Relaxed structures: R-3m BaSiF6(11-20) on R-3m BaGeF6(11-20)

1 cell of BaSiF6(11-20) on 1 of BaGeF6(11-20), with [1-10-1] along [1-10-1]; the film is strained by +2.0% and +1.7% in the plane and −1.0% along its normal. The learned potential PET-MAD placed the film on the substrate, for up to three pairs of terminations. DFT then relaxed up to 6 Å on each side of the interface, with the rest of the substrate held and the rest of the film rigid, and the same atoms of each slab alone.

The interface (11 Ba, 66 F, 5 Ge and 6 Si atoms), relaxed in r2SCAN+rVV10:
88
Lattice="4.8121 0 0 -1.3614 6.157 0 0 0 51.84" pbc="T T F"
F 0.606 2.369 6.703
F 2.842 3.779 6.701
F 2.554 1.449 7.914
Ge 1.726 3.074 7.887
F 0.902 4.699 7.917
Ba -1.359 6.154 8.054
F 0.619 2.46 9.199
F 2.837 3.693 9.196
F 3.557 0.586 10.402
F -0.105 5.569 10.403
F 1.678 1.641 11.649
Ba 4.131 3.077 11.593
F 1.775 4.512 11.65
Ge 1.046 6.155 11.664
F 3.565 0.587 12.904
F -0.114 5.57 12.904
F 0.566 2.491 14.032
F 2.884 3.666 14.032
Ba 0 0 15.286
F 2.461 1.429 15.286
Ge 1.725 3.079 15.286
F 0.99 4.728 15.286
F 0.566 2.491 16.54
F 2.884 3.666 16.54
F 3.565 0.587 17.667
F -0.114 5.57 17.667
F 1.674 1.643 18.922
Ba 4.13 3.077 18.928
F 1.775 4.511 18.914
Ge 1.045 6.156 18.917
F 3.563 0.58 20.17
F -0.105 5.568 20.171
F 0.559 2.487 21.324
F 2.869 3.672 21.318
F 2.461 1.434 22.563
Ge 1.72 3.074 22.566
F 0.982 4.715 22.582
Ba 3.447 6.154 22.591
F 0.571 2.484 23.824
F 2.88 3.66 23.816
F 3.486 0.531 24.978
F -0.063 5.626 24.987
F 1.698 1.543 26.173
Ba 4.121 3.075 26.19
F 1.73 4.606 26.158
Si 1.036 6.154 26.162
F 3.494 0.523 27.348
F -0.05 5.619 27.352
F 0.619 2.541 28.531
F 2.805 3.61 28.536
F 2.42 1.533 29.709
Si 1.712 3.072 29.718
F 1.015 4.616 29.715
Ba 3.442 6.152 29.708
F 0.618 2.535 30.9
F 2.808 3.608 30.901
F 3.49 0.528 32.057
F -0.065 5.616 32.059
F 1.693 1.542 33.243
Ba 4.12 3.072 33.243
F 1.737 4.604 33.242
Si 1.032 6.151 33.243
F 3.488 0.53 34.429
F -0.063 5.613 34.428
F 0.616 2.537 35.588
F 2.809 3.606 35.586
F 2.418 1.526 36.771
Si 1.713 3.072 36.772
F 1.012 4.62 36.772
Ba 3.44 6.15 36.771
F 0.618 2.535 37.957
F 2.808 3.608 37.958
F 3.49 0.528 39.115
F -0.065 5.616 39.117
F 1.699 1.535 40.302
Ba 4.12 3.071 40.347
F 1.729 4.607 40.3
Si 1.033 6.15 40.291
F 3.487 0.523 41.486
F -0.058 5.62 41.487
F 0.67 2.486 42.698
F 2.765 3.658 42.705
Ba 3.442 6.15 43.789
F 2.531 1.553 43.907
Si 1.715 3.07 43.937
F 0.897 4.586 43.908
F 0.669 2.421 45.062
F 2.754 3.716 45.067

The slab of R-3m BaGeF6(11-20) alone (5 Ba, 30 F and 5 Ge atoms), relaxed in r2SCAN+rVV10:
40
Lattice="4.8121 0 0 -1.3614 6.157 0 0 0 30.24" pbc="T T F"
F 0.606 2.369 6.538
F 2.842 3.779 6.537
F 2.554 1.449 7.749
Ge 1.726 3.074 7.723
F 0.902 4.699 7.753
Ba -1.359 6.154 7.889
F 0.619 2.46 9.034
F 2.837 3.693 9.031
F 3.557 0.586 10.238
F -0.105 5.569 10.239
Ba 4.131 3.077 11.428
F 1.678 1.641 11.484
F 1.775 4.512 11.486
Ge 1.046 6.155 11.499
F 3.565 0.587 12.739
F -0.114 5.57 12.739
F 0.566 2.491 13.867
F 2.884 3.666 13.867
Ba 0 0 15.121
F 2.461 1.429 15.121
Ge 1.725 3.079 15.121
F 0.99 4.728 15.121
F 0.566 2.491 16.375
F 2.884 3.666 16.375
F 3.565 0.587 17.503
F -0.114 5.57 17.503
Ge 2.406 0 18.743
F 1.676 1.642 18.758
Ba 4.13 3.079 18.811
F 1.775 4.515 18.76
F 3.556 0.588 20.005
F -0.105 5.572 20.006
F 0.615 2.465 21.209
F 2.833 3.696 21.209
Ba -0.001 0.003 22.353
F 2.547 1.453 22.497
Ge 1.724 3.081 22.52
F 0.9 4.707 22.494
F 0.602 2.381 23.704
F 2.844 3.784 23.702

The strained slab of R-3m BaSiF6(11-20) alone (6 Ba, 36 F and 6 Si atoms), relaxed in r2SCAN+rVV10:
48
Lattice="4.8121 0 0 -1.3614 6.157 0 0 0 33.6" pbc="T T F"
F 3.425 0.638 6.74
F -0.02 5.5 6.747
F 1.57 1.508 7.902
F 1.843 4.631 7.9
Si 1.026 6.148 7.87
Ba 4.115 3.071 8.019
F 3.439 0.578 9.102
F -0.018 5.564 9.11
F 0.615 2.541 10.322
F 2.797 3.603 10.322
F 2.404 1.53 11.507
Si 1.706 3.071 11.518
F 1.008 4.612 11.507
Ba 3.432 6.149 11.461
F 0.611 2.534 12.692
F 2.8 3.608 12.694
F 3.483 0.527 13.85
F -0.072 5.616 13.852
F 1.686 1.542 15.036
Ba 4.113 3.071 15.035
F 1.73 4.604 15.035
Si 1.025 6.15 15.036
F 3.481 0.529 16.222
F -0.07 5.613 16.221
F 0.608 2.537 17.381
F 2.802 3.606 17.379
F 2.41 1.526 18.564
Si 1.706 3.072 18.565
F 1.005 4.62 18.564
Ba 3.432 6.15 18.564
F 0.611 2.534 19.75
F 2.8 3.608 19.751
F 3.483 0.527 20.907
F -0.072 5.616 20.909
F 1.691 1.535 22.095
Ba 4.112 3.071 22.14
F 1.722 4.607 22.093
Si 1.026 6.149 22.084
F 3.48 0.522 23.278
F -0.065 5.62 23.28
F 0.663 2.486 24.491
F 2.758 3.657 24.498
Ba 3.435 6.149 25.582
F 2.524 1.553 25.7
Si 1.707 3.07 25.73
F 0.89 4.586 25.7
F 0.662 2.421 26.854
F 2.746 3.716 26.86
